Relaxed point defects in AuO (C2/m)

Each is one defect in a periodic cell, named by the atoms that it adds and removes. Nearby atoms may have rearranged, and its site needn't be the most stable one. Unless it was free, the lattice is the bulk crystal's, which may come from another functional.

One O vacancy (Au30O29), loosely relaxed in r2SCAN+rVV10:
59
Lattice="-7.4756 0 5.8201 -1.995 7.6504 -6.2659 -1.995 -7.6504 -6.2659" pbc="T T T"
Au -4.099 -0.022 -12.388
O -5.007 0.017 -10.549
Au -4.558 1.473 -9.251
Au -4.547 -1.439 -9.243
O -4.058 -3.094 -8.15
O -4.099 3.101 -8.125
Au -4.859 0.15 -6.913
Au -8.34 -1.549 -6.575
Au -8.321 1.545 -6.574
Au -5.089 -3.103 -6.434
Au -5.132 3.105 -6.409
Au -2.059 -1.537 -6.262
Au -2.063 1.528 -6.262
Au -1.981 -4.599 -6.215
Au -2.013 4.597 -6.201
O -5.822 0.007 -4.858
O -9.247 -1.549 -4.782
O -9.241 1.542 -4.782
O -6.112 -3.069 -4.718
O -6.153 3.064 -4.692
O -2.953 1.545 -4.451
O -2.849 -4.612 -4.418
O -2.938 -1.544 -4.449
O -2.938 4.575 -4.436
Au -8.884 -3.077 -3.501
Au -5.725 -1.508 -3.498
Au -8.91 -0.005 -3.514
Au -5.733 1.505 -3.484
Au -8.898 3.067 -3.493
Au -5.766 -4.577 -3.401
Au -5.782 4.573 -3.385
Au -2.536 -3.072 -3.171
Au -2.572 0.006 -3.194
Au -2.542 3.082 -3.177
O -8.556 -4.596 -2.204
O -5.483 -3.013 -2.154
O -8.588 -1.533 -2.228
O -5.388 -0.002 -2.19
O -8.592 1.523 -2.225
O -8.581 4.59 -2.186
O -5.419 -6.101 -2.105
O -5.47 3.011 -2.144
O -5.424 6.098 -2.095
O -2.208 -1.514 -1.915
O -2.187 1.526 -1.92
Au -6.34 -3.017 -0.329
Au -6.281 -0.005 -0.346
Au -6.328 3.009 -0.325
Au -3.152 1.511 -0.152
Au -3.154 -1.525 -0.138
O -7.198 -3.036 1.499
O -7.178 -0.011 1.492
O -7.184 3.02 1.496
O -4.129 -1.532 1.628
O -4.109 1.514 1.62
Au -6.904 -1.524 2.808
Au -6.89 1.51 2.804
Au -3.771 -0.005 2.905
O -6.654 -0.007 4.139

One O vacancy (Au30O29, charge -1, atomic moments summing to 0.9 μB), loosely relaxed in r2SCAN+rVV10:
59
Lattice="-7.4756 0 5.8201 -1.995 7.6504 -6.2659 -1.995 -7.6504 -6.2659" pbc="T T T"
Au -4.103 0.002 -12.381
O -5.045 0.006 -10.561
Au -4.554 -1.424 -9.225
Au -4.555 1.437 -9.227
O -4.072 -3.091 -8.138
O -4.081 3.1 -8.131
Au -4.869 0.018 -6.886
Au -8.344 -1.543 -6.576
Au -8.34 1.542 -6.575
Au -5.109 -3.096 -6.425
Au -5.129 3.1 -6.423
Au -2.058 -1.524 -6.255
Au -2.073 1.525 -6.258
Au -1.996 -4.578 -6.199
Au -2.01 4.579 -6.202
O -9.246 -1.546 -4.779
O -5.813 0.001 -4.843
O -9.255 1.54 -4.782
O -6.131 -3.064 -4.706
O -6.147 3.065 -4.7
O -2.893 -4.583 -4.416
O -2.94 -1.539 -4.439
O -2.953 1.544 -4.44
O -2.911 4.587 -4.421
Au -8.89 -3.07 -3.491
Au -5.724 -1.508 -3.484
Au -8.918 -0.001 -3.51
Au -5.731 1.51 -3.481
Au -8.897 3.066 -3.494
Au -5.778 -4.576 -3.396
Au -5.785 4.578 -3.394
Au -2.534 -3.073 -3.163
Au -2.565 0.005 -3.184
Au -2.542 3.084 -3.167
O -8.568 -4.589 -2.189
O -8.584 -1.523 -2.221
O -5.379 0.002 -2.184
O -8.594 1.524 -2.222
O -8.573 4.586 -2.19
O -5.432 -6.101 -2.102
O -5.481 -3.017 -2.147
O -5.485 3.023 -2.144
O -5.436 6.103 -2.101
O -2.175 -1.511 -1.908
O -2.181 1.525 -1.91
Au -6.339 -3.021 -0.324
Au -6.274 0 -0.34
Au -6.339 3.022 -0.321
Au -3.138 -1.515 -0.139
Au -3.15 1.518 -0.143
O -7.194 -3.035 1.501
O -7.174 -0.003 1.495
O -7.188 3.03 1.505
O -4.131 -1.523 1.618
O -4.128 1.521 1.62
Au -6.897 -1.521 2.811
Au -6.896 1.516 2.812
Au -3.785 0 2.902
O -6.661 -0.002 4.143

One O vacancy (Au60O59, charge -2), relaxed in r2SCAN+rVV10:
119
Lattice="-2.3238 0 12.2346 8.3087 -7.6504 6.5632 8.3087 7.6504 6.5632" pbc="T T T"
O 2.163 -1.536 1.921
O 2.16 1.545 1.922
Au 2.503 0.004 3.192
O 2.892 -1.517 4.472
O 2.887 1.528 4.469
Au -0.932 -0.009 5.689
Au 1.942 -1.516 6.253
Au 1.942 1.525 6.254
Au 5.162 -3.059 6.407
Au 5.14 0.006 6.404
Au 5.159 3.055 6.407
Au 8.253 -4.574 6.58
Au 8.287 -1.537 6.567
Au 8.29 1.539 6.568
Au 8.264 4.576 6.582
O 1.041 -1.526 8.058
O 1.044 1.532 8.06
O 4.218 -3.057 8.19
O 4.206 0.004 8.193
O 4.215 3.058 8.189
O 7.442 -4.584 8.397
O 7.373 -1.535 8.367
O 7.379 1.536 8.369
O 7.453 4.585 8.4
O 10.524 -3.047 8.496
O 10.531 0.002 8.513
O 10.529 3.06 8.499
Au 1.396 0.002 9.334
Au 4.587 -4.589 9.456
Au 4.577 -1.528 9.464
Au 4.576 1.533 9.465
Au 4.589 4.591 9.456
Au 7.735 0 9.638
Au 7.766 -3.073 9.652
Au 7.769 3.072 9.655
Au 10.857 -4.585 9.765
Au 10.896 -1.53 9.781
Au 10.896 1.537 9.782
Au 10.859 4.597 9.767
Au 7.755 -6.256 9.88
Au 7.754 6.252 9.881
O -1.453 0.001 10.459
O 1.759 -1.53 10.608
O 1.753 1.536 10.607
O 4.94 -3.061 10.734
O 4.929 0.004 10.741
O 4.941 3.063 10.737
O 8.11 -1.508 10.924
O 8.113 1.507 10.924
O 8.19 -4.559 10.955
O 11.26 -3.068 11.047
O 11.258 3.079 11.047
O 8.194 4.558 10.958
O 11.263 0.001 11.054
Au 0.79 -1.532 12.379
Au 0.786 1.542 12.379
Au 3.994 -3.067 12.516
Au 3.975 0.006 12.519
Au 3.994 3.064 12.518
Au 7.177 -4.563 12.683
Au 7.144 -1.518 12.689
Au 7.149 1.513 12.691
Au 7.181 4.565 12.685
Au 10.316 -3.058 12.832
Au 10.316 -0.002 12.838
Au 10.315 3.072 12.833
Au 13.5 -1.532 12.978
Au 13.497 1.541 12.977
Au 16.565 0 13.208
O 3.041 -3.068 14.295
O 3.015 0.007 14.295
O 3.038 3.07 14.295
O 6.193 -4.605 14.432
O 6.193 4.608 14.432
O 6.186 -1.528 14.464
O 6.189 1.527 14.465
O 9.365 -3.056 14.613
O 9.362 -0.001 14.618
O 9.366 3.065 14.616
O 12.526 -1.531 14.748
O 12.522 1.536 14.745
O 15.605 -0.002 15.031
Au 3.413 -4.587 15.578
Au 3.383 -1.528 15.568
Au 3.383 1.536 15.568
Au 3.414 4.591 15.58
Au 6.573 -6.15 15.682
Au 6.533 -3.077 15.723
Au 6.547 -0.001 15.74
Au 6.533 3.079 15.724
Au 6.571 6.154 15.681
Au 9.711 -4.585 15.892
Au 9.715 -1.53 15.893
Au 9.714 1.533 15.893
Au 9.711 4.594 15.892
Au 12.88 0.003 16.019
O 3.758 -3.052 16.847
O 3.733 0.006 16.842
O 3.761 3.052 16.85
O 6.823 -4.619 16.994
O 6.89 -1.546 17.005
O 6.89 1.545 17.005
O 6.822 4.622 16.992
O 10.079 -3.06 17.166
O 10.064 0 17.167
O 10.074 3.069 17.164
O 13.219 -1.527 17.295
O 13.224 1.533 17.296
Au 9.131 -3.056 18.946
Au 9.131 3.07 18.947
Au 9.124 -0.002 18.953
Au 12.295 -1.527 19.082
Au 12.297 1.532 19.081
O 11.375 -1.525 20.875
O 14.771 0.003 20.875
O 11.369 1.533 20.87
Au 11.75 0.005 22.145
O 12.096 -1.532 23.417
O 12.1 1.541 23.418

One O vacancy (Au30O29), relaxed in HSE06:
59
Lattice="-7.4756 0 5.8201 -1.995 7.6504 -6.2659 -1.995 -7.6504 -6.2659" pbc="T T T"
Au -4.091 0.003 -12.401
O -4.934 0.012 -10.52
Au -4.582 -1.465 -9.272
Au -4.574 1.494 -9.284
O -4.151 -3.072 -8.156
O -4.156 3.091 -8.155
Au -4.837 0.039 -7.034
Au -8.344 -1.546 -6.573
Au -8.337 1.538 -6.572
Au -5.118 -3.08 -6.417
Au -5.128 3.075 -6.417
Au -2.051 1.537 -6.251
Au -1.974 -4.621 -6.203
Au -2.037 -1.533 -6.249
Au -2.006 4.615 -6.2
O -5.745 -0.002 -4.815
O -6.074 -3.066 -4.674
O -9.18 -1.54 -4.745
O -9.177 1.532 -4.744
O -6.08 3.055 -4.673
O -6.052 -6.129 -4.625
O -6.054 6.12 -4.625
O -2.833 -4.619 -4.389
O -2.875 -1.545 -4.423
O -2.887 1.558 -4.422
O -2.862 4.635 -4.382
Au -8.89 -3.07 -3.488
Au -5.722 -1.508 -3.484
Au -8.903 -0.004 -3.498
Au -5.724 1.5 -3.481
Au -8.888 3.061 -3.485
Au -5.779 -4.578 -3.395
Au -5.783 4.571 -3.395
Au -2.538 -3.071 -3.168
Au -2.567 0.009 -3.194
Au -2.547 3.09 -3.165
O -8.632 -4.596 -2.221
O -5.543 -3.021 -2.172
O -8.636 -1.53 -2.241
O -5.435 -0.003 -2.213
O -8.636 1.521 -2.238
O -5.544 3.017 -2.171
O -8.64 4.587 -2.214
O -5.495 -6.105 -2.129
O -5.498 6.098 -2.128
O -2.243 -1.518 -1.946
O -2.238 1.535 -1.946
Au -6.338 -3.032 -0.323
Au -6.272 -0.006 -0.346
Au -6.337 3.024 -0.323
Au -3.148 1.525 -0.151
Au -3.145 -1.524 -0.148
O -7.126 -3.049 1.53
O -7.104 -0.007 1.519
O -7.127 3.037 1.529
Au -6.899 -1.527 2.802
Au -6.898 1.515 2.799
Au -3.783 -0.004 2.897
O -6.723 -0.003 4.093

One O vacancy (Au30O29, charge -1, atomic moments summing to 1 μB), loosely relaxed in HSE06:
59
Lattice="-7.4756 0 5.8201 -1.995 7.6504 -6.2659 -1.995 -7.6504 -6.2659" pbc="T T T"
Au -4.092 0 -12.383
O -4.979 0.005 -10.539
Au -4.562 -1.443 -9.235
Au -4.563 1.453 -9.234
O -4.133 -3.113 -8.159
O -4.141 3.121 -8.152
Au -4.89 0.009 -6.891
Au -8.345 -1.544 -6.575
Au -8.343 1.544 -6.574
Au -5.115 -3.094 -6.426
Au -5.134 3.097 -6.425
Au -2.055 -1.519 -6.257
Au -2.07 1.523 -6.262
Au -1.993 -4.564 -6.2
Au -2.005 4.561 -6.205
O -9.183 -1.542 -4.752
O -5.774 0.002 -4.8
O -9.191 1.539 -4.754
O -6.073 -3.065 -4.674
O -6.086 3.067 -4.67
O -6.063 -6.126 -4.619
O -6.064 6.126 -4.621
O -2.852 -4.558 -4.403
O -2.886 -1.53 -4.425
O -2.898 1.535 -4.427
O -2.864 4.563 -4.408
Au -8.897 -3.068 -3.489
Au -5.72 -1.508 -3.476
Au -8.923 -0.001 -3.506
Au -5.725 1.51 -3.475
Au -8.903 3.066 -3.491
Au -5.776 -4.576 -3.392
Au -5.781 4.579 -3.391
Au -2.533 -3.06 -3.169
Au -2.568 0.005 -3.184
Au -2.54 3.068 -3.173
O -8.624 -4.586 -2.215
O -5.538 -3.019 -2.169
O -8.638 -1.523 -2.247
O -5.442 0.002 -2.204
O -8.645 1.524 -2.249
O -5.543 3.024 -2.167
O -8.627 4.585 -2.217
O -5.495 -6.1 -2.126
O -5.497 6.104 -2.125
O -2.227 -1.506 -1.93
O -2.233 1.516 -1.931
Au -6.337 -3.025 -0.322
Au -6.274 0 -0.333
Au -6.338 3.027 -0.32
Au -3.135 -1.513 -0.138
Au -3.148 1.517 -0.142
O -7.13 -3.037 1.528
O -7.113 -0.002 1.529
O -7.125 3.034 1.532
Au -6.896 -1.524 2.81
Au -6.895 1.521 2.812
Au -3.771 0.001 2.899
O -6.715 -0.001 4.107

One O vacancy (Au30O29, charge -2), relaxed in HSE06:
59
Lattice="-7.4756 0 5.8201 -1.995 7.6504 -6.2659 -1.995 -7.6504 -6.2659" pbc="T T T"
Au -4.103 -0.003 -12.335
O -5.019 -0.006 -10.517
Au -4.542 -1.43 -9.157
Au -4.536 1.416 -9.149
O -4.127 -3.168 -8.183
O -4.129 3.164 -8.186
Au -4.957 -0.021 -6.813
Au -8.341 -1.541 -6.587
Au -8.338 1.546 -6.586
Au -5.12 3.111 -6.45
Au -5.118 -3.112 -6.448
Au -2.055 -1.501 -6.284
Au -2.062 1.506 -6.287
Au -2.002 -4.489 -6.231
Au -1.991 4.49 -6.234
O -9.186 -1.542 -4.769
O -5.846 -0.002 -4.768
O -9.193 1.548 -4.772
O -6.053 -3.06 -4.674
O -6.051 3.062 -4.674
O -6.052 -6.127 -4.628
O -6.05 6.127 -4.631
O -2.926 -4.462 -4.485
O -2.907 -1.508 -4.457
O -2.911 1.506 -4.458
O -2.903 4.468 -4.482
Au -8.882 -3.064 -3.504
Au -5.73 -1.512 -3.458
Au -8.924 0.005 -3.532
Au -5.731 1.513 -3.46
Au -8.886 3.07 -3.508
Au -5.75 -4.58 -3.4
Au -5.749 4.582 -3.402
Au -2.551 -3.042 -3.209
Au -2.572 -0.001 -3.196
Au -2.549 3.039 -3.208
O -8.624 -1.512 -2.271
O -8.625 1.522 -2.272
O -8.583 -4.568 -2.223
O -5.51 -3.03 -2.166
O -5.471 0.002 -2.18
O -5.51 3.034 -2.167
O -8.578 4.573 -2.229
O -5.489 -6.105 -2.133
O -5.49 6.107 -2.134
O -2.216 -1.499 -1.939
O -2.225 1.498 -1.937
Au -6.31 -3.028 -0.319
Au -6.302 0.003 -0.313
Au -6.308 3.033 -0.318
Au -3.119 -1.507 -0.146
Au -3.132 1.505 -0.148
O -7.111 -3.024 1.528
O -7.101 3.027 1.533
O -7.129 0.002 1.553
Au -6.883 -1.518 2.828
Au -6.883 1.523 2.832
Au -3.756 0 2.889
O -6.731 0.001 4.136

One interstitial H atom (Au60HO60, charge +1), relaxed in r2SCAN+rVV10:
121
Lattice="-2.3342 0 12.2327 8.3029 -7.6505 6.5698 8.3029 7.6505 6.5698" pbc="T T T"
O 2.233 -1.532 1.93
O 2.22 1.523 1.936
Au 2.579 -0.003 3.213
O -0.241 -0.004 4.323
O 2.931 -1.532 4.487
O 2.925 1.528 4.487
Au -1.166 -0.001 6.118
Au 1.985 -1.532 6.27
Au 1.982 1.527 6.271
Au 5.144 -3.061 6.421
Au 5.143 -0.001 6.42
Au 5.133 3.059 6.419
Au 8.305 -7.493 6.571
Au 8.303 -4.607 6.571
Au 8.302 -1.531 6.571
Au 8.3 1.546 6.57
Au 8.3 4.432 6.57
O 1.045 -1.531 8.056
O 1.041 1.528 8.057
O 4.205 -3.061 8.205
O 4.205 -0.001 8.206
O 4.2 3.059 8.207
O 7.358 -1.53 8.349
O 7.362 -4.59 8.353
O 7.36 1.529 8.352
O 7.356 4.555 8.353
O 10.514 -3.065 8.505
O 10.514 0.001 8.504
O 10.522 3.063 8.505
Au 1.411 -0.001 9.328
Au 4.564 -4.591 9.479
Au 4.567 -1.531 9.478
Au 4.564 1.529 9.479
Au 4.557 4.59 9.48
Au 7.721 -6.107 9.639
Au 7.727 -3.056 9.623
Au 7.727 -0.004 9.623
Au 7.72 3.047 9.638
Au 7.713 6.12 9.611
Au 10.875 -4.593 9.78
Au 10.872 -1.532 9.777
Au 10.875 1.53 9.779
Au 10.881 4.59 9.782
O -1.388 0.036 10.451
O 1.783 -1.531 10.597
O 1.769 1.53 10.6
O 4.928 -3.061 10.751
O 4.928 -0.001 10.751
O 4.927 3.061 10.751
O 8.083 -4.579 10.907
O 8.075 -1.529 10.901
O 8.083 1.52 10.906
O 8.061 4.594 10.892
O 11.226 -3.061 11.053
O 11.226 -0.001 11.052
O 11.227 3.059 11.056
Au 0.869 -1.531 12.393
Au 0.836 1.53 12.388
Au 3.984 -3.061 12.536
Au 3.984 -0.001 12.537
Au 3.986 3.062 12.537
Au 7.136 -4.575 12.687
Au 7.135 -1.531 12.687
Au 7.135 1.514 12.686
Au 7.135 4.591 12.687
Au 10.286 -3.061 12.84
Au 10.286 -0.001 12.839
Au 10.283 3.06 12.84
Au 13.404 -1.53 12.985
Au 13.437 1.531 12.989
O 3.045 -3.062 14.324
O 3.045 0 14.324
O 3.044 3.061 14.322
O 6.187 -4.58 14.468
O 6.194 -1.532 14.473
O 6.188 1.518 14.467
O 6.209 4.593 14.481
O 9.342 -3.062 14.625
O 9.342 -0.001 14.625
O 9.343 3.06 14.626
O 12.487 -1.53 14.78
O 12.502 1.53 14.776
O 15.662 0.035 14.923
Au 3.397 -4.592 15.597
Au 3.398 -1.531 15.599
Au 3.397 1.531 15.597
Au 3.391 4.592 15.596
Au 6.551 -6.108 15.735
Au 6.549 3.046 15.735
Au 6.543 -3.057 15.751
Au 6.543 -0.005 15.75
Au 6.556 6.12 15.763
Au 9.707 -4.591 15.898
Au 9.704 -1.531 15.898
Au 9.706 1.528 15.897
Au 9.713 4.589 15.897
Au 12.86 0 16.049
O 3.756 -3.063 16.872
O 3.756 0.002 16.872
O 3.75 3.065 16.872
O 6.91 -4.59 17.021
O 6.912 -1.531 17.025
O 6.908 1.528 17.021
O 6.911 4.554 17.02
O 10.066 -3.061 17.171
O 10.065 -0.001 17.171
O 10.071 3.058 17.169
O 13.225 -1.53 17.321
O 13.231 1.529 17.32
H 6.035 6.12 18.83
Au 9.128 -3.061 18.956
Au 9.127 -0.001 18.955
Au 9.137 3.058 18.956
Au 12.285 -1.53 19.107
Au 12.289 1.528 19.106
O 11.341 -1.53 20.891
O 11.347 1.528 20.891
O 14.513 -0.004 21.051
Au 11.693 -0.002 22.166
O 12.04 -1.53 23.448
O 12.053 1.526 23.442

One interstitial H atom (Au60HO60, charge -1), relaxed in r2SCAN+rVV10:
121
Lattice="-2.3342 0 12.2327 8.3029 -7.6505 6.5698 8.3029 7.6505 6.5698" pbc="T T T"
O 2.233 -1.527 1.949
O 2.224 1.534 1.951
Au 2.593 0.004 3.226
O -0.19 0.001 4.314
O 2.968 -1.527 4.501
O 2.946 1.54 4.495
Au 2.001 -1.529 6.276
Au 2.007 1.541 6.28
Au 5.156 -3.051 6.443
Au 5.142 0.001 6.447
Au 5.154 3.066 6.466
Au 8.297 -7.594 6.574
Au 8.308 -4.589 6.584
Au 8.305 -1.516 6.581
Au 8.301 1.492 6.569
O 1.041 -1.526 8.054
O 1.062 1.542 8.062
O 4.203 -3.048 8.223
O 4.206 0.014 8.235
O 4.212 3.08 8.248
O 7.313 1.514 8.329
O 7.39 4.596 8.306
O 7.352 -4.591 8.362
O 7.349 -1.523 8.358
O 10.515 -3.053 8.513
O 10.525 0.008 8.519
O 10.539 3.072 8.52
Au 1.407 0.005 9.333
Au 4.564 -4.575 9.503
Au 4.564 -1.522 9.504
Au 4.566 1.541 9.515
Au 4.576 4.602 9.526
Au 7.719 -6.122 9.624
Au 7.723 -3.057 9.632
Au 7.718 0.008 9.617
Au 7.755 3.051 9.569
Au 7.754 6.137 9.574
Au 10.88 -4.583 9.79
Au 10.879 -1.525 9.789
Au 10.896 1.538 9.795
Au 10.918 4.597 9.79
O -1.37 0.07 10.477
O 1.761 -1.529 10.607
O 1.77 1.538 10.609
O 4.934 -3.05 10.777
O 4.921 0.004 10.783
O 4.923 3.067 10.802
O 8.236 4.592 10.783
O 8.099 -4.6 10.896
O 8.095 -1.513 10.893
O 8.116 1.536 10.876
O 11.253 -3.054 11.063
O 11.25 -0.001 11.064
O 11.268 3.068 11.07
Au 0.822 -1.531 12.391
Au 0.83 1.539 12.396
Au 3.996 -3.053 12.559
Au 3.975 -0.003 12.564
Au 3.948 3.062 12.568
Au 7.335 4.591 12.561
Au 7.164 -7.598 12.666
Au 7.158 -4.59 12.68
Au 7.156 -1.516 12.678
Au 7.173 1.494 12.662
Au 10.307 -3.053 12.846
Au 10.308 -0.001 12.849
Au 10.305 3.072 12.846
Au 13.452 -1.519 13.035
Au 13.447 1.548 13.019
H 5.362 4.589 13.99
O 3.055 -3.051 14.341
O 6.289 4.595 14.341
O 3.044 0.006 14.353
O 6.198 1.454 14.423
O 3.033 3.069 14.369
O 6.212 -4.573 14.462
O 6.21 -1.525 14.461
O 9.359 -3.052 14.626
O 9.363 0.003 14.631
O 9.344 3.073 14.625
O 12.511 -1.524 14.818
O 12.506 1.542 14.804
O 15.615 0.026 14.906
Au 3.417 -4.577 15.621
Au 3.416 -1.527 15.62
Au 3.409 1.531 15.635
Au 6.567 -6.078 15.747
Au 6.57 -0.02 15.743
Au 6.553 2.996 15.722
Au 3.382 4.598 15.655
Au 6.546 6.2 15.725
Au 6.571 -3.049 15.751
Au 9.717 -4.58 15.906
Au 9.717 -1.526 15.905
Au 9.711 1.539 15.903
Au 9.699 4.599 15.904
Au 12.866 0.013 16.084
O 3.78 -3.052 16.899
O 3.766 -0.004 16.902
O 3.764 3.06 16.917
O 6.843 4.595 16.938
O 6.931 -4.576 17.041
O 6.928 -1.523 17.038
O 6.94 1.482 17.043
O 10.078 -3.053 17.184
O 10.074 0.003 17.179
O 10.063 3.074 17.176
O 13.221 -1.514 17.371
O 13.224 1.549 17.352
Au 5.991 4.592 18.751
Au 9.126 -3.051 18.964
Au 9.132 0.004 18.966
Au 9.127 3.077 18.961
Au 12.248 -1.508 19.138
Au 12.28 1.551 19.134
O 11.334 -1.519 20.94
O 11.348 1.543 20.923
O 14.498 0.099 20.999
Au 11.71 0.018 22.206
O 12.064 -1.516 23.486
O 12.071 1.551 23.474

One interstitial H atom (Au60HO60, atomic moments summing to 0.9 μB), relaxed in r2SCAN+rVV10:
121
Lattice="-2.3342 0 12.2327 8.3029 -7.6505 6.5698 8.3029 7.6505 6.5698" pbc="T T T"
O 2.235 -1.53 1.949
O 2.22 1.528 1.948
Au 2.59 0.002 3.223
O -0.199 -0.003 4.31
O 2.961 -1.526 4.497
O 2.943 1.536 4.493
Au 2.001 -1.528 6.275
Au 2.004 1.534 6.278
Au 5.152 -3.054 6.439
Au 5.143 -0.003 6.443
Au 5.148 3.061 6.46
Au 8.294 -7.602 6.573
Au 8.306 -4.584 6.583
Au 8.304 -1.528 6.581
Au 8.298 1.495 6.568
O 1.045 -1.528 8.057
O 1.06 1.536 8.061
O 4.205 -3.054 8.222
O 4.208 0.007 8.232
O 4.212 3.071 8.246
O 7.321 1.511 8.334
O 7.386 4.592 8.306
O 7.351 -4.589 8.361
O 7.35 -1.533 8.359
O 10.517 -3.058 8.515
O 10.522 0.006 8.517
O 10.54 3.065 8.519
Au 1.407 0.003 9.333
Au 4.563 -4.582 9.5
Au 4.563 -1.526 9.5
Au 4.566 1.534 9.511
Au 4.573 4.597 9.521
Au 7.717 -6.121 9.623
Au 7.722 -3.06 9.632
Au 7.718 0.001 9.618
Au 7.754 3.05 9.57
Au 7.753 6.131 9.574
Au 10.877 -4.589 9.788
Au 10.877 -1.527 9.788
Au 10.894 1.534 9.792
Au 10.916 4.593 9.789
O -1.379 0.063 10.471
O 1.76 -1.528 10.605
O 1.769 1.534 10.609
O 4.93 -3.054 10.771
O 4.923 -0.001 10.778
O 4.919 3.061 10.794
O 8.236 4.589 10.784
O 8.097 -4.597 10.897
O 8.096 -1.521 10.894
O 8.109 1.534 10.872
O 11.246 -3.057 11.059
O 11.246 0 11.062
O 11.265 3.062 11.066
Au 0.823 -1.53 12.391
Au 0.827 1.532 12.395
Au 3.991 -3.055 12.554
Au 3.978 -0.008 12.559
Au 3.948 3.053 12.563
Au 7.336 4.587 12.561
Au 7.163 -7.603 12.667
Au 7.155 -4.587 12.68
Au 7.155 -1.528 12.678
Au 7.173 1.492 12.662
Au 10.307 -3.058 12.846
Au 10.306 0 12.847
Au 10.306 3.064 12.845
Au 13.447 -1.522 13.03
Au 13.447 1.543 13.014
H 5.364 4.582 13.991
O 3.055 -3.057 14.337
O 3.046 0.001 14.347
O 6.29 4.587 14.343
O 6.206 1.455 14.429
O 3.034 3.063 14.365
O 6.208 -4.573 14.462
O 6.21 -1.535 14.46
O 9.362 -3.057 14.628
O 9.363 0.001 14.63
O 9.349 3.065 14.627
O 12.51 -1.528 14.816
O 12.509 1.535 14.801
O 15.622 0.021 14.91
Au 3.414 -4.582 15.616
Au 3.413 -1.531 15.615
Au 3.406 1.526 15.629
Au 3.377 4.595 15.648
Au 6.567 -6.079 15.746
Au 6.57 -0.027 15.741
Au 6.552 2.998 15.724
Au 6.549 6.191 15.727
Au 6.569 -3.054 15.75
Au 9.716 -4.586 15.905
Au 9.715 -1.528 15.904
Au 9.711 1.534 15.902
Au 9.703 4.594 15.904
Au 12.866 0.009 16.081
O 3.772 -3.056 16.892
O 3.762 -0.007 16.895
O 3.756 3.059 16.908
O 6.851 4.59 16.947
O 6.928 -4.574 17.04
O 6.925 -1.531 17.037
O 6.928 1.485 17.035
O 10.073 -3.057 17.18
O 10.072 0.003 17.178
O 10.064 3.066 17.174
O 13.224 1.543 17.348
O 13.22 -1.518 17.364
Au 5.987 4.59 18.753
Au 9.126 -3.056 18.963
Au 9.129 0.004 18.964
Au 9.129 3.067 18.96
Au 12.25 -1.512 19.134
Au 12.281 1.545 19.131
O 11.335 -1.524 20.935
O 11.349 1.536 20.919
O 14.504 0.09 21.005
Au 11.709 0.012 22.201
O 12.058 -1.52 23.48
O 12.067 1.546 23.467

One interstitial S atom (Au30O30S), loosely relaxed in r2SCAN+rVV10:
61
Lattice="-7.4804 0 5.8141 -1.9895 7.6505 -6.2675 -1.9895 -7.6505 -6.2675" pbc="T T T"
O -4.828 -0.088 -10.684
Au -4.481 -1.765 -9.554
Au -4.629 1.59 -9.523
O -4.437 3.184 -8.271
O -4.322 -3.286 -8.248
O -3.482 -0.807 -8.145
S -4.127 0.528 -7.638
Au -11.443 0.012 -6.687
Au -8.267 -1.509 -6.611
Au -8.364 1.56 -6.596
Au -5.213 -3.133 -6.423
Au -5.322 3.163 -6.42
Au -5.726 0.031 -6.256
Au -2.104 4.553 -6.326
O -9.216 -1.486 -4.832
O -9.309 1.604 -4.807
O -3.04 -4.52 -4.661
O -2.831 -1.514 -4.677
O -6.038 -3.026 -4.567
O -2.936 1.443 -4.64
O -6.128 3.013 -4.556
O -3.156 4.473 -4.599
O -6.294 -0.052 -4.301
Au -8.8 0.066 -3.585
Au -8.821 -3 -3.549
Au -8.892 3.125 -3.53
Au -5.71 -4.607 -3.359
Au -2.653 -3.02 -3.354
Au -5.736 4.593 -3.365
Au -2.591 -0.042 -3.323
Au -2.7 2.935 -3.318
Au -5.663 -1.569 -3.195
Au -5.721 1.529 -3.21
O -8.435 -4.519 -2.264
O -8.261 -1.473 -2.348
O -8.384 1.595 -2.318
O -8.518 4.632 -2.225
O -5.412 -6.15 -2.112
O -5.341 6.141 -2.141
O -5.272 -3.156 -2.009
O -2.239 -1.541 -2.024
O -2.267 1.462 -2.012
O -5.336 3.125 -2.027
O -5.304 0 -1.929
Au -9.478 -4.5 -0.545
Au -9.136 -1.528 -0.508
Au -9.262 1.55 -0.486
Au -6.299 -3.07 -0.259
Au -6.334 3.112 -0.267
Au -3.146 -1.527 -0.212
Au -6.341 0.031 -0.209
Au -3.166 1.494 -0.199
O -7.315 -2.988 1.501
O -7.335 0.055 1.548
O -7.324 3.111 1.503
O -4.093 -1.546 1.581
O -4.113 1.542 1.59
Au -6.918 -1.474 2.794
Au -3.745 -0.004 2.848
Au -6.912 1.592 2.783
O -6.53 0.061 4.058
